Relaxed structures: amorphous SiO2/HfO2 with an oxide layer of 75% Th and 25% Zr

Each slab has the added oxide between SiO2 below and HfO2 above. Learned potentials melted, quenched and relaxed it. DFT then relaxed only its middle, for up to 12 steps.

A slab (Hf24O112Si24Th6Zr2), relaxed in r2SCAN:
168
Lattice="10.5 0 0 0 10.5 0 0 0 29" pbc="T T F"
O 6.755 5.609 5.021
O 3.919 6.022 5.011
O 9.316 6.219 5.028
O 10.026 8.776 5.027
O 8.464 3.611 5.195
O 1.366 6.71 5.194
O 8.96 0.891 5.41
Si 8.218 5.173 5.594
Si 10.4 7.28 5.595
O 2.693 2.35 5.708
Si 5.292 5.45 5.694
O 5.055 3.831 5.762
O 0.951 0.298 5.875
Si 9.948 10.167 5.878
Si 2.692 6.386 6.045
Si 8.991 2.382 6.114
O 4.995 1.237 6.402
Si 4.161 2.634 6.38
O 0.071 2.704 6.387
Si 1.38 1.749 6.473
O 3.12 7.67 6.939
O 5.299 9.043 7.013
O 2.547 5.173 7.138
O 5.401 6.365 7.061
O 8.339 5.241 7.213
O 10.437 7.407 7.226
O 9.418 9.768 7.376
Si 5.199 0.071 7.528
O 8.08 2.36 7.468
Si 4.609 7.704 7.596
O 3.86 3.095 7.902
O 1.715 1.569 8.037
O 6.625 0.3 8.236
Si 9.597 8.398 8.226
O 3.906 0.121 8.507
Si 3.162 4.442 8.466
O 8.208 7.57 8.495
Si 7.594 1.488 8.738
Si 8.342 5.941 8.654
Si 2.596 0.783 9.205
O 4.426 5.074 9.222
O 4.937 7.585 9.195
O 6.958 5.518 9.365
O 9.683 5.622 9.441
O 8.749 0.741 9.607
O 2.055 4.315 9.643
Si 5.492 6.123 9.723
O 10.227 8.569 9.681
O 6.951 2.539 9.831
O 1.723 10.066 9.822
O 3.152 1.562 10.539
Si 0.64 9.323 10.793
O 9.156 3.672 10.948
Si 9.616 5.22 11.002
O 2.892 6.417 11.019
Si 2.091 5.03 11.139
Si 8.666 0.323 11.177
Si 7.734 2.965 11.195
O 5.656 6.251 11.333
O 7.527 9.7 11.47
O 0.559 5.364 11.627
O 10.152 10.37 11.6
O 8.421 6.068 11.733
O 4.918 10.398 11.703
O 1.226 8.346 11.897
Si 3.625 0.939 11.988
O 8.15 1.631 12.01
O 6.892 3.98 12.161
Si 6.907 5.669 12.202
O 2.659 4.135 12.332
Th 3.439 8.04 12.357
Si 6.256 9.81 12.495
O 2.475 10.451 12.557
O 5.805 8.346 12.978
O 4.042 1.9 13.18
O 6.662 5.966 13.732
O 6.694 0.217 13.771
O 3.821 6.534 13.967
Th 3.168 4.104 14.476
O 9.894 1.127 14.631
Th 1.24 10.484 14.599
O 4.126 9.547 14.681
O 5.253 3.406 14.928
Th 7.528 4.061 14.945
O 9.628 8.933 14.886
O 9.315 5.609 15.002
Zr 8.339 0.052 15.2
Th 5.466 7.451 15.239
Th 4.921 0.984 15.271
O 2.46 1.826 15.54
O 1.739 5.446 15.65
Zr 10.219 7.159 15.716
O 1.579 8.632 15.7
O 7.25 1.823 15.795
O 6.955 9.043 15.864
O 6.628 5.608 16.101
O 8.613 0.16 17.345
O 3.368 3.732 17.317
O 3.418 7.23 17.345
O 0.857 0.237 17.391
O 3.403 0.153 17.368
O 8.52 3.801 17.407
O 8.711 7.268 17.351
O 6.021 0.312 17.608
O 0.835 3.657 17.589
O 0.77 7.127 17.574
Hf 2.115 1.985 17.651
O 6.105 3.672 17.745
Hf 2.093 5.394 17.663
O 6.099 7.328 17.745
Hf 2.152 8.927 17.687
Hf 7.333 2.005 17.904
Hf 7.332 9.01 17.917
Hf 7.288 5.48 17.986
Hf 10.048 0.222 18.996
Hf 9.968 3.731 19.035
Hf 4.65 0.216 19.106
Hf 4.623 3.716 19.071
Hf 4.605 7.226 19.102
Hf 9.953 7.223 19.115
O 8.855 1.946 19.223
O 3.519 1.974 19.17
O 3.532 5.467 19.211
O 8.824 5.505 19.33
O 3.531 8.958 19.274
O 8.837 8.989 19.299
O 0.864 8.977 19.41
O 0.851 1.898 19.463
O 0.834 5.449 19.485
O 6.057 1.928 19.572
O 6.023 5.491 19.565
O 6.069 9.065 19.553
O 4.92 0.219 21.192
O 10.17 0.224 21.19
O 4.924 3.72 21.192
O 10.173 3.725 21.191
O 4.926 7.225 21.195
O 10.177 7.217 21.193
O 2.195 0.219 21.386
O 7.444 0.22 21.389
O 2.199 3.72 21.388
O 7.448 3.721 21.387
O 2.204 7.219 21.386
O 7.451 7.218 21.388
Hf 1.081 1.97 21.673
Hf 6.33 1.971 21.676
Hf 1.083 5.471 21.677
Hf 6.334 5.469 21.677
Hf 1.083 8.968 21.673
Hf 6.332 8.968 21.677
Hf 3.666 0.218 22.775
Hf 8.915 0.22 22.774
Hf 3.666 3.717 22.776
Hf 8.918 3.72 22.776
Hf 3.669 7.218 22.778
Hf 8.92 7.219 22.776
O 4.957 1.969 23.145
O 10.208 1.972 23.142
O 4.961 5.467 23.146
O 10.211 5.47 23.148
O 10.21 8.972 23.141
O 2.517 1.967 23.202
O 7.767 1.971 23.203
O 2.52 5.47 23.206
O 7.771 5.469 23.205
O 2.519 8.968 23.202
O 4.961 8.97 23.15
O 7.769 8.968 23.203

A slab (Hf24O112Si24Th6Zr2), relaxed in r2SCAN:
168
Lattice="10.5 0 0 0 10.5 0 0 0 29" pbc="T T F"
O 10.09 9.16 5.042
O 9.346 1.275 5.126
O 10.116 6.56 5.112
O 9.196 4.045 5.258
O 2.081 8.043 5.352
Si 0.441 7.893 5.624
O 7.469 5.895 5.792
Si 9.2 10.285 5.818
Si 9.087 5.543 5.903
O 4.703 9.292 5.942
O 7.614 9.796 5.915
Si 9.341 2.633 6.047
O 5.853 1.203 6.109
O 4.55 5.86 6.099
Si 3.198 8.731 6.424
Si 6.062 10.117 6.454
O 5.995 3.833 6.569
Si 6.083 5.442 6.566
O 0.166 2.857 6.949
O 8.076 2.392 7.027
O 2.293 9.936 7.018
Si 6.465 2.39 7.052
O 10.027 10.475 7.223
Si 3.392 6.002 7.3
O 0.282 7.858 7.265
O 1.754 5.787 7.367
O 9.614 5.577 7.48
O 3.493 7.612 7.577
Si 1.002 10.329 7.918
O 6.267 6.156 8.009
Si 0.398 6.431 8.076
O 6.15 9.936 8.07
O 3.85 4.76 8.27
O 1.461 1.271 8.499
Si 0.568 2.601 8.491
O 6.029 2.026 8.569
Si 6.367 0.572 9.201
O 9.623 2.356 9.155
O 1.477 3.756 9.161
O 0.947 9.435 9.251
Si 7.028 6.195 9.47
Si 3.007 4.154 9.585
O 8.163 7.393 9.616
O 7.891 0.376 9.661
O 0.176 6.597 9.656
O 7.782 4.816 9.924
O 3.58 2.726 10.225
Si 8.892 1.486 10.285
O 2.762 0.081 10.482
O 5.365 0.604 10.526
O 5.836 6.385 10.542
Si 9.532 7.384 10.545
O 2.866 5.326 10.696
Si 1.52 9.384 10.796
Si 3.806 1.221 10.853
O 2.334 7.974 10.93
O 7.853 2.456 11.126
O 10.069 0.925 11.207
O 10.007 3.908 11.207
Si 8.415 4.01 11.196
O 10.246 8.717 11.155
Si 2.63 6.603 11.743
O 9.08 6.648 11.913
Si 5.431 6.029 12.08
O 4.113 6.935 12.415
O 1.425 9.965 12.445
O 7.772 10.134 12.447
O 3.953 1.271 12.482
Th 0.824 2.652 12.507
O 5.17 4.517 12.466
Hf 6.105 0.57 12.741
O 7.876 4.553 12.657
Zr 9.702 10.02 12.845
O 1.571 6.275 12.883
O 6.632 6.787 13.002
Si 8.128 6.099 13.086
O 5.073 9.589 13.558
O 2.305 3.662 13.699
O 10.121 3.886 13.81
Hf 3.061 9.983 13.779
O 10.013 1.24 13.861
O 6.506 1.833 14.094
O 9.702 8.752 14.343
O 8.84 6.338 14.536
Th 4.571 3.776 14.607
Zr 5.276 7.795 14.832
Th 0.979 5.31 14.898
O 4.991 5.924 14.988
O 3.117 8.417 14.972
Th 8.586 2.722 15.156
O 2.824 0.529 15.311
Si 8.778 7.853 15.315
O 7.243 8.256 15.337
O 6.884 3.962 15.665
O 2.742 4.808 15.977
O 10.23 3.859 16.273
O 5.113 8.689 16.617
O 9.523 7.85 16.739
O 4.486 3.202 16.772
Th 3.046 9.584 17.203
O 8.388 2.418 17.582
O 0.91 0.155 17.816
O 4.866 0.422 17.895
Th 6.352 3.948 17.876
Hf 3.019 4.275 17.921
O 1.087 5.392 17.97
O 4.664 5.608 17.969
O 8.166 10.111 18.022
O 8.384 5.141 18.086
Hf 10.065 9.16 18.224
Hf 6.212 9.347 18.205
Hf 10.071 3.894 18.265
O 1.482 8.173 18.324
O 1.507 2.896 18.429
O 6.776 7.595 18.981
O 4.341 8.496 19.025
O 4.093 3.166 19.264
Hf 8.224 1.238 19.388
Hf 1.091 1.271 19.518
Hf 1.101 6.601 19.524
Hf 4.76 1.403 19.645
O 6.604 2.397 19.554
Hf 8.238 6.382 19.61
Hf 4.839 6.686 19.585
O 9.767 7.728 19.593
O 9.845 2.443 19.71
O 2.911 0.403 19.948
O 2.941 5.703 19.932
O 6.443 10.417 20.026
O 9.975 10.427 19.993
O 10.038 5.216 20.059
O 6.46 5.323 20.073
O 1.21 1.224 21.699
O 4.722 1.219 21.704
O 8.222 1.224 21.701
O 1.205 6.472 21.697
O 4.721 6.469 21.698
O 8.21 6.475 21.699
O 1.211 3.948 21.89
O 4.714 3.943 21.888
O 8.211 3.948 21.892
O 1.216 9.199 21.886
O 4.719 9.196 21.891
O 8.217 9.197 21.896
Hf 2.962 5.062 22.177
Hf 6.463 5.066 22.182
Hf 9.96 5.067 22.18
Hf 2.967 10.315 22.183
Hf 6.47 10.315 22.186
Hf 9.967 10.319 22.183
Hf 1.212 2.482 23.282
Hf 4.715 2.481 23.283
Hf 8.214 2.481 23.283
Hf 1.213 7.732 23.276
Hf 4.716 7.729 23.28
Hf 8.216 7.729 23.284
O 2.963 6.439 23.642
O 2.964 1.19 23.65
O 6.471 1.191 23.654
O 9.967 1.191 23.657
O 2.963 3.631 23.708
O 6.46 3.632 23.712
O 9.962 3.633 23.71
O 6.465 6.439 23.656
O 9.96 6.441 23.652
O 2.964 8.879 23.708
O 6.464 8.881 23.713
O 9.97 8.882 23.71

A slab (Hf24O112Si24Th6Zr2), relaxed in r2SCAN:
168
Lattice="10.5 0 0 0 10.5 0 0 0 30" pbc="T T F"
O 8.869 8.301 5.452
O 10.175 5.834 5.573
O 0.759 0.532 5.709
O 6.502 7.397 5.699
O 6.655 10.052 5.702
O 6.299 2.237 5.838
O 0.396 3.266 5.755
O 8.28 4 5.853
O 0.887 8.255 6.014
Si 10.03 7.358 6.14
Si 7.415 8.677 6.096
Si 9.808 4.388 6.248
O 5.803 4.938 6.251
Si 6.811 3.659 6.445
Si 0.844 1.93 6.56
Si 6.358 0.833 6.683
Si 0.954 9.727 6.695
Si 6.037 6.415 6.894
O 2.39 1.992 7.123
O 4.859 0.7 7.399
O 2.43 9.941 7.363
O 4.779 7.23 7.536
O 7.738 0.859 7.582
O 9.678 7.114 7.703
O 7.6 8.695 7.739
O 10.159 9.803 7.717
Si 3.263 0.778 7.833
O 10.222 1.77 7.76
O 9.866 4.404 7.862
O 6.827 3.411 8.041
O 7.197 6.24 8.053
Si 9.21 0.554 8.229
Si 8.287 7.394 8.471
O 2.878 5.903 8.604
O 4.265 3.652 8.86
Si 3.914 7.117 8.879
O 1.562 3.766 9.186
Si 5.815 3.324 9.316
Si 10.494 4.204 9.331
O 3.056 0.937 9.41
Si 2.981 4.472 9.408
O 3.527 8.473 9.692
O 9.095 0.477 9.844
O 5.842 1.773 9.829
O 5.176 6.862 9.994
O 0.019 5.647 10.128
O 8.525 7.415 10.065
O 9.737 3.167 10.284
O 5.825 9.647 10.398
O 6.144 4.31 10.537
Si 4.864 8.379 10.716
Si 2.656 0.729 10.956
Si 5.628 0.665 10.97
O 3.227 4.765 11.005
Si 9.684 6.721 10.986
O 1.875 9.838 11.202
O 1.722 1.936 11.518
O 0.156 7.843 11.58
O 4.141 0.662 11.663
Th 9.493 1.541 11.724
O 6.713 1.022 12.147
Th 5.218 5.582 12.077
O 8.913 5.937 12.213
O 4.906 7.892 12.224
Si 0.925 9.092 12.291
O 7.911 3.477 12.515
O 10.391 10.216 12.812
O 4.572 3.165 12.934
Th 2.285 3.672 12.953
O 10.436 3.776 13.032
Si 9.02 4.535 13.03
O 1.932 8.406 13.4
Zr 6.337 2.459 13.522
O 3.375 5.956 13.495
O 6.215 4.633 14.06
Si 2.396 7.062 14.193
O 8.437 1.855 14.332
O 2.01 1.99 14.303
O 1.029 6.138 14.333
O 8.692 4.987 14.651
Si 7.155 4.972 15.284
O 6.077 1.486 15.439
O 2.864 7.471 15.71
O 6.758 6.398 15.887
O 9.055 7.75 16.074
Th 1.288 1.446 16.165
Zr 8.251 1.806 16.177
Th 0.219 5.514 16.197
O 3.116 10.185 16.171
O 6.963 3.807 16.405
O 1.907 4.122 16.374
O 9.69 0.421 16.541
Si 7.484 7.702 16.478
O 6.49 8.969 16.556
Hf 4.66 0.819 16.692
O 9.721 3.238 16.669
O 3.366 2.194 17.064
Hf 2.889 8.484 17.432
O 1.055 7.448 17.653
Th 9.84 9.005 17.958
O 4.634 7.543 18.108
O 7.707 7.514 18.146
O 1.343 10.149 18.197
Hf 2.65 3.747 18.293
O 4.513 4.742 18.314
O 4.498 10.08 18.349
O 0.972 2.369 18.357
Hf 6.378 3.82 18.401
O 8.21 4.963 18.38
O 7.866 10.145 18.437
O 5.478 1.998 18.543
O 0.848 4.942 18.482
O 7.967 2.407 18.609
Hf 6.177 8.87 18.701
Hf 9.747 3.53 18.837
O 2.722 7.471 19.668
Hf 1.168 0.939 19.849
O 2.919 2.25 19.815
Hf 4.434 6.289 19.762
O 9.794 7.412 19.781
Hf 4.387 0.909 19.943
Hf 8.213 0.873 19.941
Hf 8.058 6.291 19.883
Hf 1.067 6.387 19.886
O 9.872 2.113 20.242
O 6.35 4.803 20.244
O 6.224 7.425 20.155
O 9.866 10.154 20.227
O 2.757 4.981 20.269
O 9.729 4.911 20.427
O 2.79 10.256 20.431
O 6.268 10.351 20.361
O 4.541 0.85 21.997
O 1.037 0.855 21.997
O 8.045 0.854 22.001
O 1.041 6.105 22.009
O 4.543 6.1 22.006
O 8.048 6.103 22.005
O 1.044 3.578 22.205
O 4.54 3.574 22.195
O 8.046 3.577 22.2
O 1.045 8.825 22.197
O 4.546 8.823 22.191
O 8.049 8.825 22.195
Hf 2.793 4.692 22.493
Hf 6.293 4.691 22.486
Hf 9.795 4.694 22.494
Hf 2.795 9.94 22.477
Hf 6.297 9.941 22.48
Hf 9.796 9.944 22.483
Hf 1.042 2.102 23.587
Hf 4.541 2.103 23.582
Hf 8.043 2.105 23.587
Hf 1.045 7.359 23.592
Hf 4.546 7.356 23.587
Hf 8.047 7.357 23.588
O 2.791 0.809 23.948
O 6.292 0.81 23.953
O 9.793 0.812 23.958
O 2.795 3.251 24.02
O 6.289 3.251 24.01
O 9.792 3.253 24.019
O 2.795 6.064 23.963
O 6.298 6.061 23.958
O 9.794 6.064 23.967
O 2.798 8.506 24.011
O 6.296 8.503 24.009
O 9.796 8.508 24.015

A slab (Hf24O112Si24Th6Zr2), relaxed in r2SCAN:
168
Lattice="10.5 0 0 0 10.5 0 0 0 29" pbc="T T F"
O 4.819 0.511 5.017
O 2.461 5.691 5.18
O 5.513 8.206 5.169
O 2.208 0.648 5.345
O 7.657 6.452 5.322
O 1.726 8.403 5.284
O 7.354 10.024 5.284
O 10.147 10.12 5.257
O 3.628 3.132 5.371
O 5.112 5.533 5.357
O 10.402 6.494 5.551
Si 5.764 9.775 5.612
Si 3.611 1.467 5.693
Si 3.704 4.766 5.783
Si 6.106 6.777 5.76
Si 1.471 6.856 5.818
Si 1.202 9.896 5.763
Si 8.765 9.824 6.101
Si 8.962 6.721 6.292
O 8.879 8.307 6.697
O 5.441 9.821 7.219
O 8.666 0.412 7.291
O 3.866 1.414 7.294
O 8.414 3.063 7.439
O 3.632 4.993 7.404
O 1.766 6.825 7.427
O 6.324 6.992 7.366
O 1.096 9.805 7.368
O 8.94 5.704 7.572
Si 5.03 0.634 8.11
Si 7.987 1.631 8.088
O 6.371 1.542 8.161
Si 3.048 6.274 8.248
Si 8.961 4.293 8.369
O 4.09 7.516 8.447
O 0.04 3.918 8.729
Si 5.657 7.296 8.804
Si 0.904 10.168 8.906
O 0.941 1.291 9.063
O 4.396 0.328 9.544
O 8.552 1.555 9.606
O 7.909 4.369 9.636
O 2.514 5.786 9.638
O 10.007 9.628 9.559
Si 0.877 2.819 9.665
O 5.847 5.988 9.684
O 6.204 8.515 9.743
O 2.003 9.276 9.728
O 2.445 3.112 9.999
O 5.249 3.575 10.134
Si 6.465 4.682 10.403
Si 3.822 3.339 10.889
O 10.457 2.714 11.042
Si 9.025 1.886 11.113
Si 9.693 9.518 11.14
Si 4.411 0.388 11.15
Si 2.339 5.778 11.219
O 8.265 8.784 11.328
Si 2.136 8.854 11.293
Si 6.63 8.869 11.274
O 0.905 5.308 11.625
O 5.946 10.398 11.573
O 4.098 1.898 11.674
O 2.661 7.352 11.71
O 9.481 0.471 11.843
O 3.478 4.694 11.763
O 3.292 9.896 11.802
O 0.587 9.006 11.883
O 7.922 2.517 12.032
O 6.599 4.99 11.958
O 5.999 7.957 12.444
Th 0.243 4.138 13.474
Th 7.054 1.296 13.82
O 8.775 5.213 13.772
O 2.105 2.964 13.945
Zr 6.684 4.981 13.952
O 7.271 9.603 14.007
O 5.818 3.107 14.081
Si 6.311 8.317 14.053
O 0.903 6.298 14.259
O 9.555 2.156 14.356
O 4.753 5.428 14.542
O 2.346 9.392 14.552
Th 0.545 0.187 14.748
Th 3.029 6.906 14.687
O 7.079 7.033 14.666
O 4.91 8.593 14.796
O 10.079 8.841 15.218
Th 3.788 3.132 15.358
Th 9.413 6.738 15.445
O 5.115 0.927 15.627
O 7.57 1.57 15.905
O 10.367 4.443 15.873
O 2.585 4.977 16.011
Zr 3.654 9.958 16.049
O 2.463 1.181 16.057
O 7.542 4.39 16.057
Hf 9.168 2.755 16.321
O 3.084 7.91 16.635
O 10.353 1.031 16.675
Hf 6.378 1.068 17.439
Hf 1.324 4.749 17.539
O 0.297 6.602 17.548
O 8.188 6.673 17.524
O 5.31 3.119 17.595
O 7.436 9.944 17.565
O 4.806 10.059 17.807
O 0.015 3.146 17.898
Hf 6.836 4.745 17.873
O 5.664 6.458 17.919
O 2.01 9.929 17.898
O 2.608 3.165 18.014
Hf 1.374 1.389 18.102
O 7.943 2.55 18.193
Hf 1.768 7.949 18.258
Hf 7.016 8.206 18.309
O 2.677 5.967 18.576
Hf 4.236 2.874 19.335
O 8.229 4.852 19.317
Hf 9.508 6.589 19.314
Hf 4.366 6.551 19.449
O 2.99 1.255 19.504
Hf 9.394 3.113 19.578
O 8.35 8.114 19.646
O 3.188 8.232 19.634
Hf 3.989 10.056 19.621
O 5.538 1.29 19.651
O 0.194 1.452 19.752
O 5.237 4.67 19.778
O 0.249 4.764 19.757
O 0.473 7.977 19.767
O 5.606 8.303 19.801
O 2.092 2.999 21.409
O 7.345 2.999 21.427
O 2.088 6.497 21.408
O 7.34 6.503 21.426
O 2.094 10.012 21.41
O 7.349 10.009 21.427
O 4.819 3.001 21.619
O 10.063 2.999 21.613
O 4.814 6.503 21.613
O 10.06 6.498 21.61
O 4.82 10.004 21.618
O 10.066 10.001 21.615
Hf 0.68 1.251 21.895
Hf 5.934 1.252 21.912
Hf 0.676 4.749 21.893
Hf 5.93 4.752 21.909
Hf 0.675 8.25 21.891
Hf 5.929 8.252 21.91
Hf 3.339 3 23
Hf 8.597 2.997 23.01
Hf 3.338 6.5 22.997
Hf 8.594 6.497 23.009
Hf 3.342 10.004 22.998
Hf 8.599 9.999 23.01
O 9.746 1.248 23.43
O 2.049 1.256 23.37
O 4.489 1.251 23.432
O 7.303 1.251 23.388
O 9.742 4.748 23.427
O 2.045 4.752 23.366
O 4.485 4.754 23.427
O 7.299 4.75 23.383
O 9.742 8.245 23.425
O 2.046 8.253 23.36
O 4.484 8.251 23.428
O 7.299 8.252 23.383

A slab (Hf24O112Si24Th6Zr2), relaxed in r2SCAN:
168
Lattice="10.5 0 0 0 10.5 0 0 0 30" pbc="T T F"
O 3.032 5.545 5.415
O 1.016 7.548 5.449
O 3.666 2.724 5.491
O 10.329 9.98 5.64
O 8.821 7.913 5.716
O 6.169 8.656 5.84
O 4.324 0.111 5.876
O 1.853 0.997 6.022
O 9.912 2.078 6.136
O 6.963 6.157 6.079
Si 2.386 6.914 6.096
O 3.54 8.05 6.077
Si 10.304 8.427 6.118
Si 3.625 4.202 6.181
Si 3.38 1.358 6.343
Si 7.364 7.682 6.383
Si 4.714 9.126 6.421
Si 0.332 0.782 6.458
O 5.187 4.408 6.548
O 7.902 3.769 6.568
O 10.488 4.592 6.86
Si 6.7 4.818 6.925
Si 9.413 3.357 7.003
O 2.556 3.998 7.404
O 1.871 6.428 7.58
O 10.494 8.426 7.748
Si 1.29 4.928 7.816
O 3.558 1.579 7.95
O 7.48 7.823 7.983
O 4.841 9.188 8.022
O 0.295 0.471 8.062
O 6.757 5.049 8.537
O 9.469 2.91 8.564
Si 10.331 9.633 8.837
O 4.723 3.605 9.164
Si 4.079 2.112 9.331
O 0.615 4.859 9.264
O 8.848 9.587 9.411
O 5.249 0.967 9.539
Si 7.769 8.382 9.471
Si 5.154 9.837 9.48
Si 9.978 3.847 9.804
Si 6.05 4.245 9.841
O 6.491 9.15 10.037
O 0.914 9.457 10.039
O 2.767 2.22 10.277
O 8.227 7.208 10.491
O 8.769 4.616 10.558
O 4.114 9.475 10.646
O 0.269 3.007 10.942
O 6.469 2.964 10.864
O 6.239 5.493 10.876
O 2.541 4.694 11.005
Si 7.834 5.82 11.227
O 2.204 7.438 11.166
Si 1.919 3.21 11.252
Si 1.42 8.839 11.458
Si 2.5 6.043 11.96
O 4.481 1.246 12.062
Si 4.01 10.153 12.128
Si 5.736 2.297 12.217
O 2.4 9.91 12.323
O 0.176 8.684 12.456
O 1.914 2.816 12.793
O 7.915 5.612 12.805
O 1.043 5.789 12.753
O 3.862 6.105 12.811
O 6.929 1.521 13.025
O 5.11 3.522 13.042
O 4.943 9.599 13.33
Th 8.948 2.967 13.404
O 9.847 1.195 13.922
Th 5.758 5.648 14.066
O 8.14 9.314 14.206
Si 0.777 5.66 14.334
Hf 6.559 10.337 14.446
Th 10.4 9.478 14.459
Th 3.134 3.012 14.603
O 10.204 4.458 14.647
O 2.262 5.296 14.948
O 7.476 3.687 14.955
O 0.378 6.996 15.19
O 4.854 1.354 15.322
O 2.075 1.048 15.414
O 2.211 8.926 15.389
O 4.891 4.145 15.531
O 4.483 6.812 15.636
O 7.518 1.126 15.928
O 7.179 6.302 15.93
O 5.688 9.424 16.028
Zr 3.661 10.123 16.058
Hf 6.091 2.746 16.249
Zr 2.535 7.005 16.212
O 2.253 3.352 16.722
O 9.643 10.099 16.657
Th 8.873 4.959 16.812
Si 8.8 0.97 16.938
O 9.865 2.213 16.857
Hf 1.369 1.646 17.218
Th 5.969 7.549 17.394
O 3.637 8.428 17.559
O 7.429 3.332 17.663
O 2.997 0.424 17.757
O 2.202 5.927 17.796
O 4.787 3.11 17.97
O 10.203 5.617 18.297
Hf 2.997 4.221 18.442
O 7.947 8.258 18.443
O 8.256 0.666 18.462
O 0.728 8.237 18.505
O 4.668 5.569 18.618
O 7.436 5.682 18.614
O 0.629 0.301 18.702
Hf 9.527 9.328 18.895
Hf 2.334 9.325 19.009
O 1.848 2.63 19.115
Hf 6.166 4.078 19.116
Hf 0.596 6.445 19.927
O 5.85 7.75 19.921
Hf 7.86 6.776 20.239
O 2.609 7.741 20.229
Hf 0.839 1.446 20.347
Hf 8.145 1.589 20.305
O 6.466 2.528 20.257
O 9.707 2.642 20.261
Hf 4.258 6.607 20.336
O 2.518 5.112 20.401
O 9.604 7.861 20.359
O 2.32 10.491 20.677
O 9.484 10.479 20.693
O 5.987 5.263 20.799
O 9.448 5.435 20.753
O 0.741 1.15 22.364
O 7.751 1.146 22.367
O 4.248 1.151 22.358
O 0.738 6.397 22.364
O 4.247 6.396 22.36
O 7.743 6.396 22.364
O 4.25 9.127 22.544
O 0.742 3.872 22.552
O 4.245 3.875 22.553
O 7.742 3.868 22.553
O 0.746 9.125 22.555
O 7.752 9.121 22.555
Hf 2.492 4.993 22.846
Hf 5.996 4.993 22.847
Hf 9.491 4.991 22.846
Hf 2.499 10.244 22.842
Hf 6.002 10.244 22.842
Hf 9.499 10.245 22.853
Hf 0.744 2.408 23.945
Hf 4.246 2.409 23.942
Hf 7.744 2.408 23.948
Hf 0.743 7.659 23.944
Hf 4.246 7.662 23.937
Hf 7.745 7.656 23.945
O 2.5 1.12 24.309
O 5.996 1.121 24.311
O 9.499 1.119 24.325
O 2.494 6.372 24.31
O 5.996 6.371 24.316
O 9.493 6.367 24.316
O 2.493 3.561 24.372
O 5.994 3.562 24.377
O 9.492 3.56 24.373
O 2.499 8.811 24.367
O 5.994 8.812 24.367
O 9.496 8.809 24.38
